Relaxed point defects in TiTeSe3NaLi3 (P21)

Each is one defect in a periodic cell, named by the atoms that it adds and removes. Nearby atoms may have rearranged, and its site needn't be the most stable one. Unless it was free, the lattice is the bulk crystal's, which may come from another functional.

Se in place of one Li atom (Li17Na6Se19Te6Ti6, charge -1), loosely relaxed in r2SCAN+rVV10:
54
Lattice="1.0523 8.0792 -6.4741 9.2895 0 -6.3057 -7.1848 -8.0792 -6.6425" pbc="T T T"
Na 3.687 0.892 -17.82
Se 1.938 -0.429 -15.972
Na 1.453 -3.093 -14.726
Ti -0.001 0.012 -14.678
Li 2.853 1.668 -14.672
Li 6.252 2.692 -14.616
Te 0.433 2.13 -13.263
Te 0.44 -5.67 -13.203
Se -0.503 -1.733 -13.157
Se 7.951 6.482 -12.954
Te -4.455 -1.802 -12.795
Se 4.456 2.559 -12.834
Te 3.673 -1.777 -12.621
Ti -4.056 -3.973 -11.447
Ti 3.993 4.393 -11.371
Li -1.628 -5.996 -11.264
Ti 4.117 -3.958 -11.255
Li 1.194 -2.426 -11.297
Li -2.073 -1.346 -11.184
Na 2.75 0.902 -11.182
Li -1.644 2.059 -11.226
Li 6.477 2.253 -11.23
Li 6.166 6.801 -11.197
Li 6.129 -1.367 -11.13
Se 1.595 4.683 -11.063
Li 9.589 5.764 -11.126
Se 2.203 -4.483 -9.973
Se -2.149 -3.676 -10.024
Se 6.026 4.56 -9.984
Se -2.968 -7.676 -9.592
Se 0.681 -0.484 -9.623
Se -3.108 0.371 -9.509
Se 5.46 0.462 -9.458
Se 2.629 3.306 -9.414
Li -6.41 -6.119 -8.266
Li -2.933 -5.429 -8.318
Li -3.51 -2.027 -8.294
Na 0.497 5.012 -8.309
Li 4.988 -1.857 -8.187
Ti -1.131 0.045 -8.181
Li 5.345 2.777 -8.223
Li 4.723 6.102 -8.217
Li 1.872 1.168 -7.959
Na 0.631 -3.132 -7.921
Ti 7.337 0.222 -7.947
Te -0.611 2.224 -6.836
Se -1.514 -1.706 -6.662
Se -4.636 -5.714 -6.465
Te 2.911 -1.52 -6.437
Se 3.61 2.355 -6.332
Na 1.601 0.862 -4.787
Se -3.256 -3.652 -3.546
Se 1.185 3.663 -3.527
Se 0.022 -0.193 -2.75

Se in place of one Li atom (Li17Na6Se19Te6Ti6, charge -3), loosely relaxed in r2SCAN+rVV10:
54
Lattice="1.0523 8.0792 -6.4741 9.2895 0 -6.3057 -7.1848 -8.0792 -6.6425" pbc="T T T"
Na 3.709 0.822 -17.756
Se 1.849 -0.481 -16.028
Na 1.247 -3.247 -14.84
Ti -0.127 -0.182 -14.7
Li 2.713 1.648 -14.663
Li 6.222 2.774 -14.568
Te 0.274 1.967 -13.318
Te 0.452 -5.825 -13.177
Se -0.589 -1.945 -13.147
Se 8.063 6.31 -13.113
Se 4.386 2.488 -12.89
Te -4.458 -1.827 -12.673
Te 3.593 -1.731 -12.633
Se 1.47 4.424 -11.513
Ti 3.811 4.349 -11.392
Ti 3.979 -3.917 -11.269
Li 1.157 -2.297 -11.287
Li -1.706 2.196 -11.252
Li 6.43 2.246 -11.347
Li 6.28 6.762 -11.264
Ti -4.006 -3.947 -11.229
Li 6.017 -1.401 -11.171
Li -2.058 -1.324 -11.167
Na 2.492 1.366 -11.085
Li 9.536 5.61 -11.14
Li -1.504 -5.96 -10.99
Se 6.239 4.508 -10.206
Se -5.988 -4.45 -10.022
Se 2.058 -4.434 -9.982
Se -2.116 -3.592 -9.78
Se -3.07 -7.795 -9.562
Se 0.766 -0.364 -9.598
Se -3.047 0.511 -9.58
Se 5.564 0.407 -9.515
Se 3.238 3.458 -9.038
Na 0.755 4.897 -8.676
Li -3.056 -5.514 -8.324
Li -3.517 -1.827 -8.276
Li 5.459 2.707 -8.333
Li 4.648 5.562 -8.296
Li -6.423 -6.217 -8.248
Li 4.966 -1.787 -8.171
Ti -1.081 0.227 -8.206
Ti 7.428 0.097 -8.019
Li 2.113 1.453 -7.9
Na 0.666 -2.911 -7.82
Te -0.539 2.41 -6.873
Se -1.586 -1.423 -6.656
Se -4.728 -5.689 -6.443
Te 2.997 -1.398 -6.373
Se 3.766 2.368 -5.984
Na 1.59 0.922 -4.804
Se -3.391 -3.608 -3.565
Se 0.154 -0.29 -2.803

Se in place of one Li atom (Li17Na6Se19Te6Ti6, charge +2, atomic moments summing to 0.6 μB), relaxed in r2SCAN+rVV10:
54
Lattice="1.0523 8.0792 -6.4741 9.2895 0 -6.3057 -7.1848 -8.0792 -6.6425" pbc="T T T"
Na 3.758 0.867 -17.802
Se 1.879 -0.418 -15.974
Na 1.558 -3.129 -14.766
Ti -0.026 0.005 -14.66
Li 3.588 1.056 -14.661
Li 6.26 2.78 -14.557
Te 0.688 -5.723 -13.282
Se -0.484 -1.824 -13.242
Te 0.537 2.216 -13.247
Te -4.434 -1.751 -12.784
Se 7.868 6.555 -12.834
Se 4.531 2.373 -12.72
Te 3.582 -1.876 -12.475
Se -1.435 1.512 -11.752
Ti -3.836 -3.932 -11.484
Li -1.517 -6.143 -11.399
Li 1.014 -2.848 -11.346
Ti 4.063 4.174 -11.271
Li -1.937 -1.17 -11.149
Li 6.093 -1.241 -11.056
Na 2.758 0.818 -11.054
Li 6.552 2.162 -11.072
Li 9.673 5.71 -11.073
Li 6.015 6.753 -11.132
Ti 4.213 -3.902 -11
Se -1.803 -3.691 -10.225
Se 2.146 3.642 -9.992
Se -5.568 -4.383 -9.89
Se 6.023 4.495 -9.911
Se 2.337 -4.649 -9.786
Se 0.522 -0.383 -9.607
Se -3 -7.666 -9.546
Se -3.286 0.311 -9.307
Se 5.34 0.509 -9.321
Li -3.001 -5.275 -8.612
Li -6.198 -6.517 -8.394
Li -3.648 -2.183 -8.346
Li 4.614 6.112 -8.256
Na 0.503 -3.052 -8.167
Li 1.688 1.776 -8.176
Li 5.348 2.809 -8.115
Na 0.437 4.948 -8.086
Li 4.756 -1.729 -7.997
Ti -1.237 0.036 -8.049
Ti 7.292 0.157 -7.971
Te -0.665 2.209 -6.691
Se -1.619 -1.839 -6.642
Se -4.389 -5.619 -6.416
Se 3.605 2.35 -6.373
Te 2.59 -1.735 -6.2
Li 0.149 -2.289 -4.778
Na 1.622 0.975 -4.827
Se -3.25 -3.406 -3.306
Se -0.129 -0.42 -2.986

Se in place of one Li atom (Li17Na6Se19Te6Ti6, charge -2, atomic moments summing to 0.7 μB), loosely relaxed in r2SCAN+rVV10:
54
Lattice="1.0523 8.0792 -6.4741 9.2895 0 -6.3057 -7.1848 -8.0792 -6.6425" pbc="T T T"
Na 3.679 0.861 -17.79
Se 1.852 -0.451 -15.997
Na 1.367 -3.152 -14.736
Ti -0.085 -0.049 -14.675
Li 2.779 1.669 -14.676
Li 6.283 2.714 -14.587
Te 0.361 2.077 -13.291
Te 0.42 -5.756 -13.198
Se -0.569 -1.805 -13.15
Se 7.994 6.383 -13.041
Se 4.427 2.56 -12.889
Te -4.491 -1.812 -12.735
Te 3.637 -1.75 -12.628
Ti 3.959 4.401 -11.386
Ti -4.047 -3.954 -11.338
Ti 4.047 -3.94 -11.271
Li 1.159 -2.341 -11.277
Li -1.687 2.104 -11.251
Li 6.451 2.244 -11.286
Se 1.574 4.654 -11.251
Li 6.105 -1.393 -11.162
Li -2.132 -1.34 -11.208
Li 6.259 6.786 -11.187
Li -1.584 -5.955 -11.138
Na 2.698 1.086 -11.144
Li 9.533 5.667 -11.132
Se 6.136 4.52 -10.071
Se 2.126 -4.459 -9.994
Se -2.14 -3.619 -9.921
Se -3.027 -7.715 -9.576
Se 0.782 -0.416 -9.58
Se -3.04 0.436 -9.545
Se 5.491 0.418 -9.497
Se 2.948 3.388 -9.222
Na 0.599 4.958 -8.471
Li -6.439 -6.181 -8.263
Li -3.005 -5.439 -8.325
Li -3.498 -1.918 -8.291
Li 5.347 2.711 -8.284
Li 4.974 -1.851 -8.206
Ti -1.07 0.11 -8.186
Li 4.605 5.758 -8.241
Ti 7.359 0.153 -7.988
Li 2.002 1.318 -7.957
Na 0.7 -3.063 -7.827
Te -0.571 2.282 -6.829
Se -1.522 -1.612 -6.681
Se -4.695 -5.708 -6.46
Te 2.993 -1.443 -6.403
Se 3.69 2.4 -6.184
Na 1.632 0.885 -4.783
Se -3.318 -3.648 -3.571
Se 1.185 3.645 -3.443
Se 0.048 -0.236 -2.802

Se in place of one Ti atom (Li18Na6Se19Te6Ti5, charge +2), relaxed in r2SCAN+rVV10:
54
Lattice="1.0523 8.0792 -6.4741 9.2895 0 -6.3057 -7.1848 -8.0792 -6.6425" pbc="T T T"
Na 3.567 0.95 -17.844
Se 2.067 -0.483 -15.867
Li 5.807 2.838 -14.996
Na 1.441 -3.184 -14.693
Ti 0.127 0.041 -14.595
Li 3.002 1.614 -14.535
Te 0.469 -5.801 -13.283
Te 0.553 2.248 -13.258
Se -0.414 -1.7 -13.068
Se 7.762 6.388 -12.976
Te -4.541 -1.769 -12.89
Se 4.825 2.229 -12.748
Te 3.641 -1.753 -12.575
Ti -4.125 -3.976 -11.588
Li -2.219 -1.41 -11.372
Li -1.593 2.082 -11.434
Ti 4.229 -3.954 -11.335
Li 1.254 -2.523 -11.297
Ti 4.232 4.032 -11.27
Li -1.554 -5.948 -11.191
Na 2.659 0.962 -11.219
Li 9.451 5.861 -11.166
Li 6.081 6.72 -11.152
Li 6.079 -1.21 -11.087
Li 6.664 2.056 -10.939
Se -2.398 -3.605 -9.989
Se 2.441 -4.529 -9.863
Se 2.324 3.608 -9.915
Se 6.139 4.455 -9.882
Se -2.784 0.403 -9.677
Se -2.83 -7.705 -9.536
Se 5.188 0.403 -9.329
Se 0.917 -0.409 -9.217
Li -3.683 -1.824 -8.402
Li -2.862 -5.456 -8.263
Li 4.758 -1.946 -8.179
Li 5.281 2.741 -8.201
Na 0.401 4.934 -8.188
Li 4.823 6.091 -8.164
Na 0.5 -3.215 -8.134
Ti 7.165 0.089 -7.993
Se -1.001 0.22 -8.047
Li 1.977 1.808 -8.01
Se -1.589 -1.678 -6.777
Se -4.691 -5.737 -6.57
Se 3.74 2.297 -6.275
Te 2.68 -1.917 -6.217
Te -0.203 2.492 -6.013
Li 0.269 -2.361 -4.774
Na 1.984 0.612 -4.635
Se 0.955 3.431 -3.822
Se -3.066 -3.646 -3.719
Se -0.263 -0.425 -3.067
Li 0.736 1.564 -1.694

Se in place of one Ti atom (Li18Na6Se19Te6Ti5, charge +1, atomic moments summing to 0.6 μB), loosely relaxed in r2SCAN+rVV10:
54
Lattice="1.0523 8.0792 -6.4741 9.2895 0 -6.3057 -7.1848 -8.0792 -6.6425" pbc="T T T"
Na 3.683 0.93 -17.828
Se 2.009 -0.454 -15.895
Li 5.803 2.805 -14.991
Na 1.504 -3.174 -14.654
Ti 0.095 0.04 -14.585
Li 2.98 1.619 -14.57
Te 0.488 -5.833 -13.257
Te 0.517 2.229 -13.238
Se -0.431 -1.705 -13.061
Se 7.769 6.364 -12.962
Se 4.756 2.253 -12.751
Te 3.656 -1.712 -12.578
Ti -4.134 -3.974 -11.547
Li -1.687 2.052 -11.4
Ti 4.19 -3.926 -11.339
Li -2.264 -1.351 -11.343
Ti 4.222 4.04 -11.253
Li -1.561 -5.925 -11.2
Li 1.26 -2.339 -11.207
Na 2.648 0.975 -11.22
Li 9.481 5.848 -11.155
Li 6.082 -1.236 -11.09
Li 6.101 6.713 -11.12
Li 6.666 2.059 -11.017
Se -2.36 -3.589 -9.991
Se 2.389 -4.495 -9.886
Se 2.313 3.626 -9.908
Se 6.146 4.434 -9.875
Se -2.975 0.458 -9.703
Se -2.862 -7.701 -9.526
Se 5.262 0.404 -9.335
Se 1.122 -0.451 -9.218
Li -3.566 -1.792 -8.363
Li -2.858 -5.419 -8.277
Li 4.762 -1.937 -8.178
Li 5.327 2.715 -8.175
Na 0.344 4.838 -8.17
Li 4.812 6.076 -8.154
Na 0.466 -3.2 -8.131
Se -0.939 0.109 -8.105
Ti 7.213 0.069 -7.97
Li 2.005 1.756 -8.047
Se -1.544 -1.723 -6.665
Se -4.71 -5.659 -6.617
Te -0.262 2.153 -6.255
Se 3.728 2.325 -6.28
Te 2.635 6.274 -6.268
Te 2.698 -1.909 -6.18
Li 0.27 -2.332 -4.761
Na 1.971 0.657 -4.639
Se 0.925 3.479 -3.878
Se -3.119 -3.639 -3.698
Se -0.199 -0.434 -3
Li 0.729 1.697 -1.774

Te in place of one Na atom (Li18Na5Se18Te7Ti6, charge +1), loosely relaxed in r2SCAN+rVV10:
54
Lattice="1.0523 8.0792 -6.4741 9.2895 0 -6.3057 -7.1848 -8.0792 -6.6425" pbc="T T T"
Te 3.741 0.538 -17.791
Se 1.766 -0.648 -16.096
Li 3.022 1.516 -14.798
Ti -0.029 0.101 -14.694
Na 1.451 -3.151 -14.596
Li 6.486 2.657 -14.505
Te 0.466 2.243 -13.328
Se -0.556 -1.646 -13.176
Se 7.76 6.46 -13.039
Se 4.588 2.41 -12.902
Te -4.698 -1.843 -12.764
Te 3.732 -1.938 -12.7
Ti 4.276 4.185 -11.35
Li -1.612 -5.894 -11.306
Ti 4.113 -4.071 -11.251
Li 1.192 -2.318 -11.307
Na 2.731 0.933 -11.303
Ti -4.06 -3.914 -11.229
Li -2.122 -1.276 -11.232
Li 6.588 1.956 -11.209
Li 9.064 5.115 -11.201
Li 6.073 -1.428 -11.114
Li -1.468 2.026 -11.105
Li 6.222 6.829 -11.113
Se 2.11 -4.593 -10.118
Se 6.282 4.43 -10.057
Se -2.079 -3.578 -9.963
Se -5.864 -4.526 -9.861
Se 2.476 3.765 -9.849
Se -3.002 -7.641 -9.612
Se 5.206 0.378 -9.5
Se 1.04 -0.426 -9.42
Se -2.683 0.377 -9.362
Li -3.131 -5.377 -8.396
Li 5.116 2.746 -8.404
Li 4.777 6.063 -8.357
Na 0.293 4.971 -8.329
Li -3.278 -1.906 -8.19
Li 4.719 -1.899 -8.177
Li 1.964 1.735 -8.168
Li -6.537 -6.399 -8.123
Ti 7.127 0.171 -8.052
Na 0.628 -3.158 -8.044
Ti -0.786 0.072 -7.984
Te 7.384 2.403 -6.796
Te -0.45 2.329 -6.702
Se -1.355 -1.703 -6.503
Se -4.618 -6.045 -6.277
Se 3.545 2.638 -6.308
Te 2.744 -1.677 -6.14
Li 0.411 -2.172 -4.693
Na 1.684 0.988 -4.712
Se -3.299 -3.687 -3.526
Se -0.183 -0.326 -2.944

Te in place of one Na atom (Li18Na5Se18Te7Ti6, charge +3), loosely relaxed in r2SCAN+rVV10:
54
Lattice="1.0523 8.0792 -6.4741 9.2895 0 -6.3057 -7.1848 -8.0792 -6.6425" pbc="T T T"
Te 3.695 0.847 -17.727
Se 1.977 -0.584 -16.006
Ti 0.02 0.108 -14.709
Li 6.353 2.781 -14.567
Na 1.483 -3.275 -14.548
Li 3.02 1.56 -14.534
Te 0.454 2.253 -13.33
Se -0.512 -1.671 -13.241
Te 0.636 -6.07 -12.993
Se 7.778 6.268 -13.045
Te -4.695 -1.658 -12.755
Se 4.677 2.297 -12.762
Te 3.671 -1.872 -12.606
Ti 4.266 4.142 -11.356
Li -1.706 -5.871 -11.298
Ti -4.073 -3.827 -11.317
Li 1.168 -2.309 -11.311
Ti 4.23 -3.99 -11.238
Li -1.971 -1.185 -11.19
Na 2.682 0.91 -11.247
Li 6.092 6.779 -11.222
Li 6.082 -1.283 -11.11
Li -1.427 2.006 -11.064
Li 6.687 2.027 -11.109
Li 9.188 5.291 -11.109
Se -5.866 -4.512 -9.957
Se -2.092 -3.538 -10.036
Se 6.233 4.444 -9.969
Se 2.32 -4.577 -9.906
Se 2.456 3.618 -9.907
Se -2.933 -7.626 -9.661
Se 0.701 -0.381 -9.595
Se -3.072 0.428 -9.44
Se 5.295 0.442 -9.311
Li 4.757 2.877 -8.552
Li -2.999 -5.343 -8.45
Li 4.776 6.151 -8.355
Li -3.493 -1.95 -8.257
Na 0.416 -3.115 -8.165
Li 4.683 -1.923 -8.188
Li 1.82 1.638 -8.189
Na 0.489 4.872 -8.242
Ti -1.082 0.097 -8.105
Ti 7.225 -0.049 -8.021
Te -0.535 2.266 -6.774
Se -1.504 -1.677 -6.608
Se 3.563 2.667 -6.354
Se -4.581 -5.938 -6.331
Te 2.652 -1.78 -6.254
Na 1.675 0.926 -4.867
Li 0.281 -2.355 -4.819
Se -3.157 -3.62 -3.591
Se -0.168 -0.462 -3.032
Li 0.951 1.54 -1.752

Te in place of one Na atom (Li18Na5Se18Te7Ti6, charge -1), loosely relaxed in r2SCAN+rVV10:
54
Lattice="1.0523 8.0792 -6.4741 9.2895 0 -6.3057 -7.1848 -8.0792 -6.6425" pbc="T T T"
Se 1.942 -0.498 -15.797
Li 3.063 1.691 -14.851
Li 6.352 2.706 -14.722
Ti 0.089 0.082 -14.517
Na 1.738 -3.082 -14.424
Te 0.095 -5.486 -13.229
Te 0.631 2.281 -13.227
Se -0.384 -1.658 -12.97
Se 7.606 6.16 -13.012
Se 4.703 2.409 -12.796
Te 3.881 -1.596 -12.562
Te 1.929 -7.459 -12.484
Ti -4.198 -4.079 -11.419
Li -1.613 2.058 -11.373
Ti 4.335 -3.827 -11.294
Li -2.24 -1.409 -11.294
Li -1.743 -6.006 -11.193
Li 1.476 -2.212 -11.209
Na 2.798 0.947 -11.199
Ti 4.214 4.125 -11.249
Li 9.414 5.891 -11.143
Li 6.602 2.056 -10.987
Li 6.116 6.747 -11.043
Li 6.488 -1.228 -10.852
Se -2.27 -3.667 -10.051
Se 2.453 -4.283 -9.925
Se 2.386 3.545 -9.837
Se 6.111 4.426 -9.814
Se -2.923 0.374 -9.609
Se -2.921 -7.689 -9.45
Se 0.954 -0.401 -9.431
Se 5.293 0.417 -9.247
Li -6.126 -6.456 -8.388
Li 4.739 2.728 -8.361
Li -2.731 -5.371 -8.257
Li -3.488 -1.959 -8.312
Li 4.651 -1.977 -8.275
Na 0.545 -3.131 -8.187
Ti -1.016 0.036 -8.192
Na 0.39 4.837 -8.184
Li 1.791 1.65 -8.105
Li 4.931 6.109 -8.109
Ti 7.281 0.019 -7.773
Te -0.647 2.184 -6.778
Se -1.471 -1.751 -6.71
Se -4.516 -5.463 -6.595
Te 2.723 6.065 -6.312
Se 3.464 2.179 -6.214
Te 2.616 -1.798 -6.086
Li 0.16 -2.549 -4.806
Na 1.408 0.797 -4.82
Se -2.994 -3.675 -3.618
Se 1.01 3.582 -3.546
Se -0.378 -0.597 -3.126

Te in place of one Na atom (Li18Na5Se18Te7Ti6, charge +2, atomic moments summing to 0.6 μB), loosely relaxed in r2SCAN+rVV10:
54
Lattice="1.0523 8.0792 -6.4741 9.2895 0 -6.3057 -7.1848 -8.0792 -6.6425" pbc="T T T"
Te 3.655 0.665 -17.758
Se 1.82 -0.641 -16.066
Ti -0.028 0.095 -14.686
Li 2.975 1.576 -14.677
Na 1.471 -3.212 -14.567
Li 6.445 2.692 -14.539
Te 0.44 2.241 -13.319
Te 0.383 -5.862 -13.228
Se -0.55 -1.685 -13.2
Se 7.772 6.365 -13.058
Se 4.614 2.392 -12.861
Te -4.717 -1.739 -12.752
Te 3.711 -1.897 -12.674
Li -1.676 -5.875 -11.268
Ti 4.132 -4.026 -11.253
Li 1.19 -2.288 -11.293
Na 2.714 0.949 -11.284
Ti 4.315 4.178 -11.334
Ti -4.073 -3.852 -11.245
Li -2.078 -1.253 -11.23
Li 6.623 1.948 -11.204
Li 9.014 4.999 -11.213
Li 6.081 -1.391 -11.121
Li -1.495 2.01 -11.116
Li 6.249 6.805 -11.106
Se 2.171 -4.547 -10.025
Se -2.098 -3.551 -9.966
Se 6.326 4.397 -10.006
Se -5.869 -4.53 -9.903
Se 2.514 3.745 -9.854
Se -2.986 -7.641 -9.62
Se 0.966 -0.404 -9.447
Se -2.807 0.394 -9.4
Se 5.229 0.398 -9.441
Li -3.111 -5.363 -8.406
Li 5.114 2.767 -8.381
Na 0.352 4.924 -8.35
Li 4.753 6.071 -8.36
Li -6.43 -6.442 -8.286
Li -3.327 -1.907 -8.191
Li 4.689 -1.927 -8.193
Li 1.942 1.73 -8.17
Ti 7.16 0.062 -8.06
Na 0.581 -3.123 -8.039
Ti -0.874 0.091 -8.034
Te -0.468 2.326 -6.735
Se -1.38 -1.666 -6.526
Se -4.667 -6 -6.309
Se 3.574 2.71 -6.334
Te 2.764 -1.696 -6.143
Na 1.694 0.983 -4.786
Li 0.416 -2.225 -4.736
Se -3.257 -3.671 -3.568
Se -0.174 -0.381 -2.996

Te in place of one Na atom (Li18Na5Se18Te7Ti6, charge -2, atomic moments summing to 0.8 μB), loosely relaxed in r2SCAN+rVV10:
54
Lattice="1.0523 8.0792 -6.4741 9.2895 0 -6.3057 -7.1848 -8.0792 -6.6425" pbc="T T T"
Se 1.964 -0.495 -15.779
Li 3.06 1.697 -14.841
Li 6.341 2.704 -14.734
Ti 0.104 0.084 -14.52
Na 1.7 -3.093 -14.448
Te 0.06 -5.465 -13.295
Te 0.633 2.279 -13.218
Se -0.377 -1.641 -12.967
Se 7.608 6.158 -12.994
Se 4.707 2.399 -12.805
Te 3.879 -1.62 -12.575
Te 1.972 -7.518 -12.477
Ti -4.197 -4.078 -11.376
Li -1.597 2.059 -11.364
Li -1.763 -5.991 -11.254
Ti 4.346 -3.834 -11.287
Li -2.257 -1.438 -11.305
Ti 4.193 4.121 -11.259
Li 1.47 -2.233 -11.217
Na 2.83 0.938 -11.184
Li 9.459 5.881 -11.137
Li 6.089 6.734 -11.06
Li 6.599 2.076 -10.967
Li 6.518 -1.21 -10.831
Se -2.213 -3.662 -10.016
Se 2.468 -4.28 -9.908
Se 2.361 3.537 -9.851
Se 6.076 4.438 -9.817
Se -2.922 0.368 -9.62
Se -2.894 -7.693 -9.458
Se 0.946 -0.401 -9.445
Se 5.308 0.415 -9.255
Li -6.174 -6.417 -8.374
Li -2.731 -5.375 -8.268
Li -3.474 -1.983 -8.327
Li 4.669 -1.953 -8.253
Li 4.732 2.734 -8.346
Na 0.523 -3.135 -8.193
Ti -1.02 0.039 -8.201
Na 0.418 4.864 -8.159
Li 1.789 1.654 -8.104
Li 4.936 6.113 -8.099
Ti 7.31 0.031 -7.747
Te -0.657 2.183 -6.799
Se -1.478 -1.738 -6.706
Se -4.502 -5.478 -6.576
Te 2.727 6.075 -6.341
Se 3.438 2.154 -6.234
Te 2.593 -1.797 -6.092
Li 0.158 -2.535 -4.795
Na 1.409 0.831 -4.806
Se -2.978 -3.673 -3.613
Se 0.923 3.561 -3.535
Se -0.365 -0.595 -3.132

Te in place of one Li atom (Li17Na6Se18Te7Ti6, charge +1), loosely relaxed in r2SCAN+rVV10:
54
Lattice="1.0523 8.0792 -6.4741 9.2895 0 -6.3057 -7.1848 -8.0792 -6.6425" pbc="T T T"
Na 3.727 0.886 -17.834
Se 1.937 -0.485 -16.014
Na 1.653 -3.173 -14.716
Ti 0.035 -0.085 -14.691
Li 3.289 1.36 -14.694
Li 6.291 2.827 -14.581
Te 0.63 -5.775 -13.288
Se -0.433 -1.941 -13.303
Te 0.628 2.122 -13.345
Se 7.839 6.539 -12.859
Te -4.476 -1.81 -12.806
Se 4.596 2.37 -12.752
Te 3.643 -1.803 -12.558
Ti -3.925 -3.979 -11.467
Li -1.518 -6.11 -11.357
Li 1.15 -2.603 -11.368
Li -2.018 -1.375 -11.39
Te -1.373 1.334 -11.392
Ti 4.073 4.155 -11.305
Li 5.996 6.743 -11.165
Ti 4.187 -3.871 -11.102
Li 6.051 -1.212 -11.054
Na 2.812 0.857 -11.116
Li 6.551 2.158 -11.064
Li 9.597 5.678 -11.111
Se -1.954 -3.687 -10.121
Se -5.734 -4.479 -10.022
Se 2.156 3.638 -10.009
Se 2.278 -4.561 -9.899
Se 6.017 4.482 -9.949
Se 5.967 -3.358 -9.655
Se 0.507 -0.307 -9.672
Se -2.964 -7.713 -9.548
Se -3.268 0.35 -9.29
Se 5.304 0.528 -9.318
Li -2.905 -5.401 -8.454
Li -6.252 -6.475 -8.362
Li -3.553 -2.213 -8.335
Na 0.455 -3.142 -8.174
Li 1.756 1.836 -8.162
Na 0.37 4.982 -8.163
Li 4.661 6.078 -8.237
Li 5.397 2.818 -8.094
Li 4.76 -1.755 -8.019
Ti -1.219 0.084 -8.022
Ti 7.264 0.149 -7.975
Te -0.631 2.246 -6.695
Se -1.575 -1.773 -6.623
Se -4.45 -5.622 -6.397
Se 3.629 2.329 -6.354
Te 2.568 -1.751 -6.24
Li 0.183 -2.287 -4.762
Na 1.668 0.917 -4.796
Se -0.151 -0.405 -2.994

Te in place of one Li atom (Li17Na6Se18Te7Ti6, charge +3), loosely relaxed in r2SCAN+rVV10:
54
Lattice="1.0523 8.0792 -6.4741 9.2895 0 -6.3057 -7.1848 -8.0792 -6.6425" pbc="T T T"
Na 3.593 0.897 -17.795
Se 2.049 -0.523 -15.839
Ti 0.107 0.177 -14.741
Li 3.526 1.387 -14.673
Na 1.396 -3.19 -14.62
Li 6.387 2.9 -14.524
Te 0.613 2.46 -13.47
Te 0.497 -5.889 -13.258
Se 7.692 6.199 -13.045
Se -0.486 -1.236 -12.919
Te -4.546 -1.751 -12.752
Se 4.703 2.431 -12.683
Te 3.817 -1.884 -12.55
Ti -4.032 -3.967 -11.46
Te -1.295 1.582 -11.508
Li -1.655 -6.036 -11.417
Ti 4.363 -4.036 -11.268
Li 1.358 -2.409 -11.266
Na 2.826 0.877 -11.236
Ti 4.112 4.166 -11.189
Li 6.065 6.697 -11.165
Li -2.315 -1.389 -11.135
Li 9.478 5.673 -11.078
Li 6.537 -1.018 -11.004
Li 6.623 2.246 -10.938
Se -1.675 4.001 -10.303
Se -2.006 -3.68 -10.195
Se 2.179 3.536 -10.005
Se -5.783 -4.472 -9.917
Se 2.579 -4.456 -9.802
Se 6.004 4.539 -9.726
Se -2.865 -7.663 -9.645
Se 0.618 -0.173 -9.647
Se -3.167 0.435 -9.413
Se 5.181 0.381 -9.32
Li -3.199 -5.328 -8.671
Li -3.577 -2.182 -8.409
Na 0.623 -2.941 -8.252
Li 1.755 1.744 -8.156
Li 5.233 2.71 -8.108
Li 4.731 6.251 -8.085
Ti 7.11 -0.006 -7.959
Ti -1.164 0.106 -8.047
Na 0.645 4.926 -8.048
Li 4.468 -1.671 -7.922
Se -1.549 -1.812 -6.771
Te -0.623 2.201 -6.635
Se -4.543 -5.867 -6.544
Se 3.497 2.356 -6.346
Te 2.506 -1.735 -6.067
Li 0.099 -2.489 -4.815
Na 1.603 0.904 -4.752
Se -0.402 -0.518 -3.124
Li 0.605 1.563 -1.871

Te in place of one Li atom (Li17Na6Se18Te7Ti6, charge -1), loosely relaxed in r2SCAN+rVV10:
54
Lattice="1.0523 8.0792 -6.4741 9.2895 0 -6.3057 -7.1848 -8.0792 -6.6425" pbc="T T T"
Na 3.657 0.888 -17.863
Se 1.95 -0.439 -15.982
Na 1.447 -3.105 -14.742
Ti -0.007 -0.027 -14.699
Li 2.848 1.661 -14.693
Li 6.268 2.691 -14.603
Te 0.421 2.072 -13.3
Te 0.415 -5.653 -13.205
Se -0.507 -1.765 -13.168
Se 4.455 2.558 -12.859
Se 7.97 6.48 -12.942
Te -4.422 -1.796 -12.769
Te 3.673 -1.778 -12.637
Ti -4.036 -3.968 -11.417
Ti 3.992 4.394 -11.392
Ti 4.089 -3.961 -11.267
Li 1.194 -2.415 -11.32
Li -1.611 -5.989 -11.232
Li -2.042 -1.342 -11.175
Na 2.758 0.898 -11.204
Li -1.644 2.082 -11.234
Li 6.462 2.247 -11.23
Li 6.165 6.796 -11.218
Li 6.093 -1.372 -11.12
Te 1.368 4.76 -11.109
Li 9.609 5.775 -11.106
Se 2.167 -4.492 -10.001
Se -2.133 -3.671 -9.99
Se 6.032 4.558 -10.005
Se -2.974 -7.696 -9.602
Se 0.686 -0.472 -9.634
Se -3.093 0.375 -9.5
Se 5.462 0.461 -9.454
Se 2.668 3.26 -9.46
Li -2.942 -5.454 -8.321
Li -3.519 -2.036 -8.311
Li -6.432 -6.07 -8.243
Li 5.012 -1.852 -8.175
Ti -1.112 0.059 -8.184
Li 5.31 2.784 -8.225
Li 4.719 6.085 -8.225
Na 0.603 4.987 -8.137
Na 0.618 -3.123 -7.988
Li 1.92 1.177 -7.956
Ti 7.34 0.23 -7.936
Te -0.59 2.224 -6.818
Se -1.52 -1.692 -6.651
Se -4.637 -5.722 -6.464
Te 2.93 -1.509 -6.469
Se 3.625 2.359 -6.28
Na 1.645 0.851 -4.752
Se -3.309 -3.652 -3.536
Se 1.194 3.671 -3.518
Se 0.048 -0.15 -2.702
